Relaxed structures from a DFT study of vanadium on W's site beside an adatom of H in free-standing monolayer 2H-WSe2

They can include metastable forms and reference structures, such as a clean host or a free molecule. Learned potentials proposed many of the starting structures, and made any amorphous part.

A slab (HSe72VW35, charge -2), relaxed in HSE06:
109
Lattice="19.7233 0 0 -9.8616 17.0809 0 0 0 19" pbc="T T F"
Se 0.004 1.9 7.242
Se 3.293 1.9 7.243
Se 1.645 4.757 7.245
Se -8.214 16.133 7.242
Se -4.919 16.125 7.245
Se 6.583 1.896 7.257
Se 9.872 1.896 7.27
Se 13.161 1.892 7.282
Se 16.439 1.873 7.299
Se -1.644 4.739 7.267
Se 8.225 4.747 7.267
Se 11.514 4.744 7.276
Se 14.802 4.735 7.284
Se 4.934 4.752 7.256
Se -3.285 7.591 7.274
Se 0.001 7.596 7.266
Se 3.29 7.599 7.264
Se 6.579 7.599 7.27
Se 9.867 7.598 7.276
Se 13.154 7.593 7.279
Se -4.929 10.439 7.274
Se -1.64 10.439 7.271
Se 1.649 10.444 7.271
Se 4.935 10.447 7.274
Se 8.22 10.45 7.282
Se 11.503 10.449 7.284
Se -6.578 13.286 7.267
Se -3.282 13.282 7.266
Se 0.009 13.285 7.271
Se 3.301 13.292 7.285
Se 6.587 13.306 7.299
Se 9.842 13.298 7.299
Se -1.635 16.129 7.264
Se 1.654 16.13 7.274
Se 4.956 16.131 7.299
Se 8.24 16.143 7.339
V 0.049 0.028 8.813
W -1.635 2.845 8.923
W 4.936 2.849 8.908
W 8.222 2.846 8.923
W 11.51 2.845 8.935
W 14.796 2.841 8.948
W 1.649 2.861 8.895
W -3.277 5.697 8.936
W 0.006 5.696 8.92
W 3.286 5.697 8.917
W 6.576 5.696 8.923
W 9.866 5.695 8.931
W 13.155 5.694 8.938
W -4.924 8.543 8.937
W -1.64 8.543 8.931
W 1.645 8.543 8.927
W 4.93 8.544 8.929
W 8.22 8.544 8.935
W 11.51 8.544 8.938
W -6.566 11.393 8.936
W -3.283 11.388 8.931
W 0.003 11.388 8.932
W 3.289 11.387 8.938
W 6.569 11.389 8.94
W 9.859 11.391 8.948
W -8.215 14.241 8.924
W -4.925 14.237 8.92
W -1.639 14.233 8.927
W 1.646 14.234 8.938
W -6.558 17.077 8.895
W -3.284 17.076 8.917
W 0.003 17.077 8.929
W 3.287 17.074 8.941
W 4.933 14.234 8.963
W 8.201 14.24 8.996
W 6.572 17.061 8.996
Se 0.015 1.823 10.522
Se -8.275 16.181 10.522
Se 3.282 1.894 10.553
Se 6.57 1.897 10.575
Se 9.86 1.896 10.587
Se 13.148 1.893 10.603
Se 16.454 1.915 10.611
Se -1.625 4.734 10.586
Se 1.644 4.732 10.577
Se 4.928 4.74 10.575
Se 8.216 4.743 10.584
Se 11.508 4.744 10.593
Se 14.802 4.747 10.598
Se -3.279 7.593 10.596
Se 0.005 7.587 10.586
Se 3.287 7.587 10.585
Se 6.573 7.589 10.587
Se 9.864 7.592 10.593
Se 13.154 7.594 10.596
Se -4.925 10.444 10.597
Se -1.64 10.439 10.592
Se 1.643 10.435 10.592
Se 4.928 10.433 10.599
Se 8.214 10.438 10.603
Se 11.512 10.444 10.598
Se -6.574 13.305 10.587
Se -3.288 13.291 10.586
Se -0.002 13.285 10.592
Se 3.28 13.28 10.607
Se 6.563 13.275 10.633
Se 9.886 13.29 10.612
Se -4.94 16.137 10.577
Se -1.647 16.133 10.585
Se 1.639 16.131 10.599
Se 4.918 16.125 10.633
Se 8.143 16.087 10.767
H 7.045 15.453 11.758

A slab (HSe72VW35), relaxed in r2SCAN+rVV10:
109
Lattice="19.7951 0 0 -9.8975 17.143 0 0 0 19" pbc="T T F"
Se 0.028 1.884 7.845
Se 3.305 1.903 7.832
Se 6.599 1.902 7.834
Se 9.896 1.903 7.834
Se 13.19 1.904 7.834
Se 16.468 1.921 7.813
Se -1.645 4.753 7.83
Se 1.652 4.763 7.831
Se 4.949 4.762 7.834
Se 8.247 4.761 7.834
Se 11.545 4.763 7.834
Se 14.843 4.767 7.834
Se -3.297 7.615 7.835
Se 0.001 7.615 7.835
Se 3.301 7.619 7.833
Se 6.599 7.619 7.834
Se 9.897 7.619 7.834
Se 13.197 7.621 7.834
Se -4.947 10.476 7.835
Se -1.648 10.474 7.834
Se 1.651 10.475 7.835
Se 4.949 10.475 7.833
Se 8.248 10.475 7.835
Se 11.549 10.476 7.835
Se -6.599 13.337 7.832
Se -3.298 13.333 7.835
Se 0.002 13.332 7.834
Se 3.303 13.334 7.836
Se 6.598 13.33 7.832
Se 9.902 13.329 7.833
Se -4.953 16.189 7.832
Se -1.649 16.189 7.835
Se 1.654 16.19 7.836
Se 4.958 16.191 7.831
Se 8.28 16.176 7.845
Se -8.282 16.209 7.865
W 3.302 0.003 9.499
W 9.899 0 9.499
W 13.204 0 9.5
W 16.495 0.001 9.5
H 18.13 0.961 9.5
W -1.651 2.857 9.5
W 1.666 2.865 9.499
W 4.951 2.857 9.499
W 8.248 2.856 9.499
W 11.543 2.857 9.5
W 14.833 2.865 9.5
W -3.296 5.707 9.5
W 0.001 5.707 9.499
W 3.299 5.716 9.499
W 6.598 5.714 9.499
W 9.896 5.715 9.499
W 13.195 5.717 9.499
W -4.948 8.57 9.499
W -1.648 8.569 9.499
W 1.652 8.569 9.499
W 4.949 8.571 9.499
W 8.248 8.571 9.499
W 11.548 8.571 9.499
W -6.596 11.431 9.499
W -3.297 11.427 9.499
W 0.002 11.427 9.499
W 3.302 11.427 9.499
W 6.597 11.427 9.499
W 9.899 11.426 9.499
W -4.949 14.286 9.499
W -1.647 14.284 9.499
W 1.652 14.285 9.5
W 4.955 14.288 9.5
W 8.249 14.267 9.5
W 11.546 14.281 9.499
V -9.892 17.139 9.5
W -3.3 17.14 9.499
Se -8.281 16.209 11.134
Se 0.029 1.884 11.154
Se 3.305 1.903 11.166
Se 6.599 1.902 11.164
Se 9.895 1.904 11.165
Se 13.19 1.904 11.165
Se 16.468 1.921 11.187
Se -1.645 4.753 11.169
Se 1.652 4.763 11.167
Se 4.949 4.762 11.164
Se 8.247 4.761 11.164
Se 11.545 4.763 11.164
Se 14.843 4.768 11.165
Se -3.297 7.615 11.163
Se 0.002 7.615 11.163
Se 3.301 7.619 11.165
Se 6.599 7.619 11.164
Se 9.897 7.619 11.164
Se 13.197 7.621 11.165
Se -4.947 10.476 11.164
Se -1.648 10.474 11.164
Se 1.651 10.475 11.164
Se 4.949 10.475 11.165
Se 8.248 10.475 11.164
Se 11.549 10.476 11.164
Se -6.599 13.337 11.166
Se -3.298 13.333 11.163
Se 0.002 13.332 11.164
Se 3.303 13.334 11.163
Se 6.598 13.33 11.168
Se 9.902 13.328 11.166
Se -4.953 16.189 11.166
Se -1.649 16.189 11.164
Se 1.653 16.19 11.164
Se 4.958 16.191 11.169
Se 8.28 16.176 11.155

A slab (HSe72VW35), relaxed in HSE06:
109
Lattice="19.7233 0 0 -9.8616 17.0809 0 0 0 19" pbc="T T F"
Se 3.292 1.895 7.836
Se 6.575 1.896 7.838
Se 9.859 1.897 7.837
Se 13.142 1.898 7.838
Se 16.408 1.914 7.818
Se -1.64 4.736 7.833
Se 1.644 4.743 7.836
Se 4.93 4.744 7.839
Se 8.217 4.745 7.838
Se 11.503 4.746 7.838
Se 14.789 4.751 7.838
Se -3.286 7.588 7.839
Se 0.001 7.587 7.84
Se 3.288 7.591 7.837
Se 6.574 7.592 7.838
Se 9.861 7.592 7.838
Se 13.148 7.594 7.837
Se -4.93 10.439 7.838
Se -1.642 10.437 7.838
Se 1.645 10.437 7.839
Se 4.931 10.438 7.837
Se 8.218 10.439 7.839
Se 11.507 10.439 7.838
Se -6.576 13.289 7.836
Se -3.287 13.285 7.839
Se 0.002 13.284 7.838
Se 3.291 13.286 7.84
Se 6.576 13.285 7.836
Se 9.866 13.282 7.836
Se -4.935 16.131 7.836
Se -1.644 16.131 7.839
Se 1.647 16.132 7.84
Se 4.94 16.133 7.833
Se 0.026 1.868 7.854
Se 8.256 16.124 7.854
Se -8.253 16.152 7.868
W 3.288 0.003 9.5
W 9.863 0 9.5
W 13.157 0 9.5
W 16.431 0.003 9.5
H 18.067 0.956 9.5
W 4.933 2.846 9.5
W 8.217 2.846 9.499
W 11.501 2.847 9.5
W 18.075 2.849 9.5
W 1.659 2.851 9.5
W 14.778 2.855 9.5
W -3.283 5.687 9.5
W -0.001 5.685 9.5
W 3.286 5.695 9.5
W 6.574 5.694 9.499
W 9.86 5.694 9.499
W 13.147 5.697 9.499
W -4.93 8.539 9.499
W -1.642 8.538 9.5
W 1.645 8.538 9.5
W 4.93 8.541 9.5
W 8.217 8.541 9.499
W 11.505 8.541 9.499
W -6.573 11.389 9.499
W -3.285 11.386 9.499
W 0.001 11.386 9.5
W 3.29 11.387 9.5
W 6.573 11.388 9.5
W 9.863 11.386 9.499
W -4.932 14.234 9.499
W -1.641 14.233 9.5
W 1.646 14.234 9.5
W 4.937 14.239 9.5
W 8.222 14.219 9.5
W 11.503 14.232 9.5
V -9.846 17.071 9.5
W -3.289 17.078 9.499
Se 0.026 1.868 11.146
Se 8.256 16.124 11.146
Se -8.252 16.152 11.131
Se 3.292 1.895 11.163
Se 6.575 1.896 11.161
Se 9.859 1.897 11.162
Se 13.141 1.898 11.162
Se 16.408 1.914 11.182
Se -1.64 4.736 11.167
Se 1.644 4.743 11.163
Se 4.93 4.744 11.161
Se 8.217 4.745 11.161
Se 11.503 4.746 11.161
Se 14.789 4.751 11.162
Se -3.286 7.588 11.16
Se 0.001 7.587 11.16
Se 3.288 7.591 11.162
Se 6.574 7.592 11.161
Se 9.861 7.592 11.161
Se 13.148 7.594 11.161
Se -4.93 10.439 11.16
Se -1.642 10.437 11.161
Se 1.645 10.437 11.161
Se 4.931 10.438 11.162
Se 8.218 10.439 11.16
Se 11.507 10.439 11.161
Se -6.576 13.289 11.162
Se -3.287 13.285 11.16
Se 0.002 13.284 11.161
Se 3.291 13.286 11.16
Se 6.576 13.285 11.163
Se 9.866 13.281 11.163
Se -4.935 16.13 11.162
Se -1.644 16.131 11.16
Se 1.647 16.132 11.16
Se 4.94 16.133 11.167

A slab (HSe72VW35, charge +1, net moment 1 μB), relaxed in HSE06:
109
Lattice="19.7233 0 0 -9.8616 17.0809 0 0 0 19" pbc="T T F"
Se 3.276 1.895 7.818
Se 6.573 1.899 7.791
Se 9.862 1.897 7.784
Se 13.151 1.899 7.791
Se 16.448 1.895 7.818
Se -1.642 4.739 7.799
Se 1.643 4.74 7.799
Se 4.929 4.738 7.795
Se 8.216 4.745 7.784
Se 11.507 4.744 7.784
Se 14.795 4.738 7.795
Se -3.286 7.589 7.786
Se 0 7.582 7.794
Se 3.287 7.589 7.786
Se 6.576 7.591 7.782
Se 9.862 7.589 7.781
Se 13.148 7.591 7.782
Se -4.931 10.437 7.782
Se -1.645 10.438 7.782
Se 1.645 10.438 7.782
Se 4.931 10.437 7.782
Se 8.218 10.44 7.787
Se 11.505 10.44 7.787
Se -6.581 13.292 7.799
Se -3.288 13.287 7.786
Se 0 13.283 7.782
Se 3.288 13.287 7.786
Se 6.581 13.291 7.799
Se 9.862 13.288 7.799
Se -4.935 16.132 7.796
Se -1.647 16.134 7.787
Se 1.647 16.133 7.787
Se 4.935 16.132 7.796
Se 0 1.857 7.893
Se -8.255 16.158 7.87
Se 8.255 16.158 7.87
W 9.862 -0.001 9.447
W 8.221 2.848 9.449
W 11.502 2.847 9.449
W 6.575 5.697 9.448
W 9.862 5.692 9.445
W 13.149 5.697 9.448
W -1.645 8.543 9.448
W 1.645 8.543 9.448
W 4.932 8.539 9.445
W 8.221 8.539 9.445
W 11.503 8.539 9.445
W 14.791 8.539 9.446
W -3.289 11.387 9.446
W 0 11.385 9.444
W 3.289 11.386 9.446
W 6.569 11.382 9.45
W -1.64 14.233 9.447
W 1.64 14.232 9.447
W 6.575 0.003 9.455
W 13.149 0.002 9.455
W 4.935 2.842 9.464
W 14.789 2.842 9.464
W 1.664 2.876 9.49
W 18.06 2.876 9.49
W -3.288 5.698 9.457
W 0 5.688 9.465
W 3.289 5.699 9.457
W -6.569 11.382 9.45
W 9.862 11.384 9.455
W -4.924 14.233 9.457
W 4.925 14.233 9.457
W 8.226 14.219 9.474
W 11.497 14.22 9.474
W -6.555 17.078 9.481
W 6.554 17.077 9.48
V 9.862 17.072 9.523
Se 3.306 1.903 11.143
Se 6.588 1.899 11.119
Se 9.862 1.896 11.111
Se 13.136 1.899 11.119
Se 16.418 1.902 11.143
Se 8.22 4.747 11.11
Se 11.504 4.747 11.109
Se 14.784 4.75 11.116
Se -1.656 4.78 11.142
Se 1.657 4.78 11.142
Se 4.939 4.75 11.116
Se -3.29 7.601 11.113
Se 0 7.6 11.113
Se 3.291 7.601 11.113
Se 6.578 7.594 11.109
Se 9.862 7.588 11.108
Se 13.146 7.594 11.109
Se -4.927 10.433 11.111
Se -1.644 10.441 11.109
Se 1.644 10.441 11.109
Se 4.928 10.433 11.111
Se 8.214 10.431 11.111
Se 11.509 10.431 11.112
Se -6.563 13.27 11.12
Se -3.279 13.28 11.113
Se 0 13.281 11.109
Se 3.279 13.28 11.112
Se 6.563 13.27 11.12
Se 9.862 13.263 11.138
Se -8.177 16.104 11.125
Se -4.907 16.122 11.131
Se -1.639 16.13 11.111
Se 1.639 16.129 11.111
Se 4.907 16.122 11.131
Se 8.177 16.104 11.124
H 0.005 0.3 11.219
Se 0 2.019 11.176

A slab (HSe72VW35, net moment 2 μB), relaxed in HSE06:
109
Lattice="19.7233 0 0 -9.8616 17.0809 0 0 0 19" pbc="T T F"
Se -0.013 1.948 7.249
Se 3.302 1.901 7.241
Se -8.172 16.097 7.217
Se 6.587 1.898 7.265
Se 9.87 1.899 7.283
Se 13.156 1.897 7.306
Se 16.436 1.872 7.337
Se 8.225 4.748 7.277
Se 11.51 4.744 7.294
Se 14.791 4.74 7.299
Se -1.656 4.773 7.273
Se 1.647 4.77 7.257
Se 4.937 4.755 7.263
Se -3.293 7.597 7.293
Se -0.002 7.604 7.277
Se 3.29 7.605 7.27
Se 6.579 7.597 7.281
Se 9.864 7.594 7.29
Se 13.148 7.592 7.295
Se -4.933 10.438 7.291
Se -1.644 10.442 7.284
Se 1.646 10.446 7.284
Se 4.933 10.444 7.288
Se 8.219 10.44 7.301
Se 11.502 10.438 7.301
Se -6.579 13.274 7.29
Se -3.284 13.28 7.281
Se 0.005 13.286 7.285
Se 3.297 13.29 7.304
Se 6.584 13.294 7.323
Se 9.838 13.282 7.322
Se -4.907 16.122 7.259
Se -1.633 16.128 7.275
Se 1.649 16.132 7.296
Se 4.931 16.126 7.317
Se 8.247 16.149 7.432
V 0.179 0.036 8.799
W 3.308 0.004 8.902
W 6.583 -0.002 8.929
W 9.859 0.002 8.946
W 4.934 2.849 8.915
W 8.221 2.849 8.936
W -1.641 2.9 8.947
W 1.659 2.86 8.898
W -0.002 5.704 8.933
W 3.291 5.705 8.925
W 6.576 5.693 8.934
W 9.861 5.694 8.948
W -1.642 8.547 8.947
W 1.646 8.543 8.939
W 4.929 8.54 8.942
W -3.286 11.387 8.948
W 0 11.389 8.947
W -4.927 14.235 8.936
W -1.642 14.234 8.942
W 13.142 -0.001 8.97
W 11.503 2.845 8.956
W 14.791 2.852 8.973
W -3.289 5.698 8.955
W 13.151 5.695 8.958
W -4.933 8.545 8.955
W 8.218 8.536 8.953
W 11.505 8.537 8.957
W -6.57 11.384 8.957
W 3.287 11.383 8.954
W 6.567 11.375 8.964
W 9.862 11.38 8.971
W 1.64 14.232 8.956
W 4.928 14.233 8.983
W 8.209 14.188 9.026
W 11.499 14.218 8.953
W 6.51 17.061 9.026
Se 0.011 1.864 10.517
Se 3.289 1.894 10.566
Se 6.568 1.9 10.587
Se 9.851 1.899 10.609
Se 13.138 1.904 10.628
Se 16.451 1.922 10.631
Se 1.651 4.74 10.58
Se 4.927 4.74 10.586
Se 8.212 4.742 10.601
Se 11.5 4.746 10.614
Se -1.632 4.774 10.618
Se 14.792 4.757 10.626
Se -3.284 7.6 10.613
Se 0.006 7.594 10.601
Se 3.286 7.587 10.6
Se 6.569 7.582 10.604
Se 9.859 7.586 10.615
Se 13.15 7.593 10.619
Se -4.925 10.442 10.617
Se -1.642 10.441 10.61
Se 1.639 10.433 10.608
Se 4.92 10.421 10.616
Se 8.215 10.422 10.625
Se 11.514 10.43 10.623
Se -6.566 13.292 10.609
Se -3.288 13.29 10.603
Se -0.008 13.284 10.611
Se 3.271 13.273 10.625
Se 9.893 13.265 10.647
Se -4.934 16.142 10.586
Se -1.651 16.133 10.602
Se 1.623 16.131 10.617
Se -8.237 16.164 10.551
Se 6.548 13.238 10.651
Se 4.87 16.119 10.665
Se 8.145 16.072 10.782
H 7.174 15.528 11.783

A slab (HSe72VW35, charge -1, net moment 1 μB), relaxed in HSE06:
109
Lattice="19.7233 0 0 -9.8616 17.0809 0 0 0 19" pbc="T T F"
Se 6.569 1.894 7.731
Se 9.862 1.893 7.721
Se 13.154 1.894 7.731
Se 4.927 4.735 7.73
Se 8.216 4.737 7.716
Se 11.507 4.737 7.716
Se 14.797 4.735 7.73
Se -3.282 7.579 7.715
Se 0 7.567 7.731
Se 3.282 7.579 7.714
Se 6.571 7.583 7.706
Se 9.862 7.584 7.703
Se 13.152 7.583 7.706
Se -4.923 10.429 7.701
Se -1.64 10.428 7.708
Se 1.64 10.428 7.708
Se 4.923 10.43 7.7
Se 8.214 10.433 7.694
Se 11.51 10.433 7.694
Se -6.557 13.275 7.692
Se -3.282 13.282 7.709
Se 0 13.28 7.711
Se 3.282 13.282 7.709
Se 6.557 13.275 7.691
Se 9.862 13.287 7.695
Se -8.19 16.126 7.708
Se -4.927 16.137 7.724
Se -1.642 16.13 7.718
Se 1.643 16.13 7.718
Se 4.928 16.137 7.724
Se 8.191 16.128 7.709
Se 3.274 1.908 7.758
Se 16.449 1.908 7.758
Se -1.637 4.715 7.753
Se 1.637 4.716 7.753
Se 0 1.841 7.858
W -8.196 14.212 9.35
W 8.195 14.212 9.349
V 9.864 16.953 9.299
W 3.313 0.012 9.399
W 16.409 0.013 9.399
W 4.935 2.846 9.402
W 8.22 2.844 9.382
W 11.503 2.844 9.382
W 14.788 2.846 9.403
W -3.29 5.698 9.39
W 0 5.685 9.411
W 3.29 5.698 9.39
W 6.577 5.693 9.377
W 9.862 5.691 9.371
W 13.146 5.693 9.377
W -4.929 8.537 9.367
W -1.644 8.537 9.377
W 1.645 8.538 9.377
W 4.93 8.537 9.367
W 8.217 8.538 9.36
W 11.506 8.538 9.36
W -6.567 11.38 9.357
W -3.283 11.38 9.366
W 0 11.381 9.37
W 3.283 11.38 9.366
W 6.567 11.38 9.357
W 9.862 11.381 9.35
W -4.927 14.224 9.37
W -1.64 14.228 9.374
W 1.64 14.228 9.374
W 4.927 14.224 9.37
W -3.279 17.071 9.386
W 0 17.073 9.381
W 3.279 17.071 9.387
W 1.675 2.863 9.456
W 18.048 2.862 9.456
Se 6.588 1.89 11.049
Se 9.862 1.892 11.042
Se 13.135 1.89 11.049
Se 8.222 4.747 11.037
Se 11.501 4.746 11.037
Se 4.943 4.754 11.05
Se -3.294 7.603 11.039
Se 0 7.603 11.046
Se 3.294 7.603 11.039
Se 6.579 7.597 11.028
Se 9.862 7.595 11.023
Se 13.145 7.597 11.028
Se -4.931 10.436 11.024
Se -1.644 10.438 11.032
Se 1.644 10.438 11.032
Se 4.932 10.436 11.024
Se 8.22 10.439 11.015
Se 11.504 10.439 11.015
Se -6.573 13.271 11.025
Se -3.286 13.275 11.03
Se 0 13.276 11.034
Se 3.286 13.275 11.03
Se 6.573 13.271 11.025
Se 9.861 13.282 11.002
Se -8.22 16.111 11.001
Se -4.918 16.113 11.047
Se -1.638 16.119 11.043
Se 1.638 16.119 11.043
Se 4.918 16.113 11.047
Se 8.222 16.111 10.999
Se 3.319 1.886 11.084
Se 16.403 1.886 11.085
Se -1.67 4.788 11.083
Se 1.671 4.789 11.083
Se 14.781 4.754 11.05
H 0.01 0.677 11.284
Se 0 2.181 11.309

A slab (HSe72VW35, charge -2, net moment 2 μB), relaxed in HSE06:
109
Lattice="19.7233 0 0 -9.8616 17.0809 0 0 0 19" pbc="T T F"
Se -0.006 2.037 7.21
Se 3.284 1.896 7.295
Se 6.581 1.89 7.307
Se 9.872 1.891 7.323
Se 13.164 1.889 7.343
Se 8.225 4.74 7.318
Se 11.514 4.736 7.332
Se 14.799 4.735 7.339
Se -1.656 4.774 7.319
Se 1.652 4.805 7.278
Se 4.933 4.752 7.302
Se -3.29 7.601 7.327
Se -0.004 7.616 7.313
Se 3.289 7.615 7.308
Se 6.577 7.592 7.32
Se 9.866 7.586 7.332
Se 13.154 7.584 7.336
Se -4.931 10.435 7.332
Se -1.644 10.446 7.324
Se 4.929 10.442 7.329
Se 8.213 10.429 7.344
Se 11.505 10.428 7.344
Se 1.644 10.452 7.322
Se -6.572 13.267 7.323
Se -3.285 13.28 7.324
Se 0.005 13.287 7.324
Se 3.299 13.29 7.344
Se 6.574 13.276 7.346
Se -8.202 16.091 7.304
Se -4.92 16.118 7.301
Se -1.636 16.126 7.318
Se 1.656 16.127 7.331
Se 16.443 1.867 7.357
Se 9.841 13.257 7.363
Se 4.959 16.127 7.359
Se 8.286 16.116 7.491
V 0.15 0.242 8.835
W 1.653 2.922 8.929
W -6.555 17.068 8.95
W 4.93 2.847 8.953
W 8.22 2.839 8.974
W 11.508 2.839 8.992
W 14.803 2.842 9.006
W -1.648 2.881 8.972
W -3.286 5.713 8.992
W 0.009 5.72 8.966
W 3.289 5.718 8.96
W 6.574 5.689 8.972
W 9.864 5.685 8.986
W 13.154 5.687 8.995
W -4.926 8.541 8.994
W 4.927 8.539 8.98
W 8.215 8.525 8.992
W 11.51 8.526 8.996
W -1.644 8.552 8.984
W 1.643 8.553 8.976
W -6.563 11.383 8.997
W -3.285 11.386 8.988
W 0 11.392 8.986
W 3.283 11.383 8.993
W 6.555 11.374 9.005
W 9.86 11.361 9.012
W -4.928 14.232 8.98
W -1.64 14.232 8.982
W 1.641 14.232 8.994
W 4.935 14.223 9.02
W 11.502 14.161 8.993
W -3.285 17.071 8.97
W 0.002 17.075 8.984
W 3.287 17.07 9.003
W 6.552 17.077 9.05
W 8.189 14.118 9.064
Se 0.035 1.94 10.602
Se 3.268 1.901 10.589
Se 6.561 1.895 10.623
Se 9.855 1.892 10.643
Se 4.922 4.738 10.619
Se 8.211 4.734 10.636
Se -1.629 4.765 10.637
Se 1.653 4.771 10.625
Se 0.004 7.602 10.638
Se 3.284 7.594 10.636
Se 6.566 7.575 10.641
Se -1.641 10.444 10.648
Se 1.638 10.438 10.647
Se -3.287 13.289 10.643
Se -0.005 13.285 10.65
Se -8.252 16.134 10.588
Se -4.943 16.137 10.633
Se -1.651 16.131 10.639
Se 13.15 1.895 10.659
Se 16.466 1.921 10.666
Se 11.505 4.737 10.65
Se 14.802 4.748 10.656
Se -3.28 7.602 10.654
Se 9.861 7.577 10.651
Se 13.156 7.583 10.655
Se -4.924 10.438 10.655
Se 4.915 10.417 10.655
Se 8.207 10.41 10.662
Se 11.517 10.418 10.66
Se 6.532 13.223 10.708
Se 9.891 13.237 10.686
Se -6.562 13.284 10.658
Se 3.274 13.276 10.66
Se 1.633 16.128 10.654
Se 4.905 16.126 10.684
Se 8.191 16.066 10.771
H 7.213 15.551 11.79

A slab (HSe72VW35, charge -1, net moment 1 μB), relaxed in HSE06:
109
Lattice="19.7233 0 0 -9.8616 17.0809 0 0 0 19" pbc="T T F"
Se -0.007 1.93 7.249
Se -8.193 16.108 7.249
Se 3.289 1.898 7.257
Se 6.583 1.896 7.266
Se 9.87 1.898 7.282
Se 13.156 1.898 7.301
Se 16.429 1.879 7.321
Se -1.651 4.745 7.291
Se 8.224 4.748 7.279
Se 11.512 4.746 7.292
Se 14.796 4.74 7.304
Se 1.644 4.768 7.257
Se 4.934 4.752 7.266
Se -3.288 7.592 7.293
Se -0.002 7.598 7.282
Se 3.289 7.602 7.275
Se 6.579 7.598 7.282
Se 9.866 7.596 7.292
Se 13.152 7.593 7.298
Se -4.93 10.437 7.293
Se -1.641 10.439 7.287
Se 1.648 10.445 7.284
Se 4.936 10.447 7.289
Se 8.222 10.444 7.301
Se 11.504 10.443 7.304
Se -6.577 13.278 7.292
Se -3.282 13.279 7.282
Se 0.009 13.285 7.284
Se 3.301 13.293 7.298
Se 6.591 13.301 7.32
Se 9.842 13.288 7.322
Se -4.91 16.12 7.257
Se -1.633 16.128 7.275
Se 1.654 16.132 7.289
Se 4.953 16.138 7.32
Se 8.26 16.156 7.4
V 0.117 0.067 8.827
W 9.863 -0.001 8.942
W 4.935 2.848 8.918
W 8.219 2.846 8.935
W 1.646 2.873 8.908
W 0.007 5.699 8.938
W 3.287 5.701 8.928
W 6.575 5.694 8.935
W 9.863 5.694 8.948
W -1.641 8.544 8.949
W 1.646 8.545 8.941
W 4.931 8.542 8.942
W -3.283 11.387 8.949
W 0.003 11.389 8.946
W -4.922 14.237 8.938
W -1.638 14.233 8.941
W -6.55 17.069 8.908
W -3.281 17.077 8.928
W 13.143 0 8.962
W 16.415 0.008 9.016
W 11.505 2.847 8.953
W 14.791 2.846 8.971
W 18.061 2.852 8.955
W -3.283 5.7 8.958
W 13.15 5.695 8.958
W -4.926 8.543 8.957
W 8.219 8.539 8.953
W 11.508 8.54 8.958
W -6.566 11.387 8.959
W 3.289 11.388 8.951
W 6.572 11.381 8.962
W 9.861 11.385 8.971
W 1.646 14.234 8.951
W 4.932 14.234 8.975
W 8.215 14.211 9.016
W 11.501 14.214 8.955
Se 0.02 1.86 10.544
Se -8.24 16.168 10.544
Se 3.282 1.894 10.562
Se 6.568 1.897 10.587
Se 9.853 1.897 10.603
Se 13.138 1.901 10.624
Se 16.441 1.926 10.644
Se -1.629 4.749 10.611
Se 1.65 4.741 10.592
Se 4.927 4.738 10.587
Se 8.212 4.741 10.599
Se 11.501 4.745 10.613
Se 14.794 4.754 10.622
Se -3.28 7.596 10.617
Se 0.007 7.591 10.603
Se 3.287 7.587 10.598
Se 6.57 7.584 10.603
Se 9.861 7.587 10.613
Se 13.152 7.593 10.618
Se -4.922 10.442 10.617
Se -1.638 10.441 10.609
Se 1.643 10.436 10.607
Se 4.924 10.427 10.613
Se 8.215 10.427 10.624
Se 11.515 10.434 10.622
Se -6.563 13.295 10.611
Se -3.283 13.29 10.603
Se -0.002 13.285 10.607
Se 3.278 13.279 10.62
Se 6.557 13.253 10.642
Se 9.889 13.274 10.644
Se -4.93 16.139 10.592
Se -1.647 16.133 10.598
Se 1.631 16.131 10.613
Se 4.894 16.132 10.642
Se 8.159 16.097 10.777
H 7.167 15.523 11.751
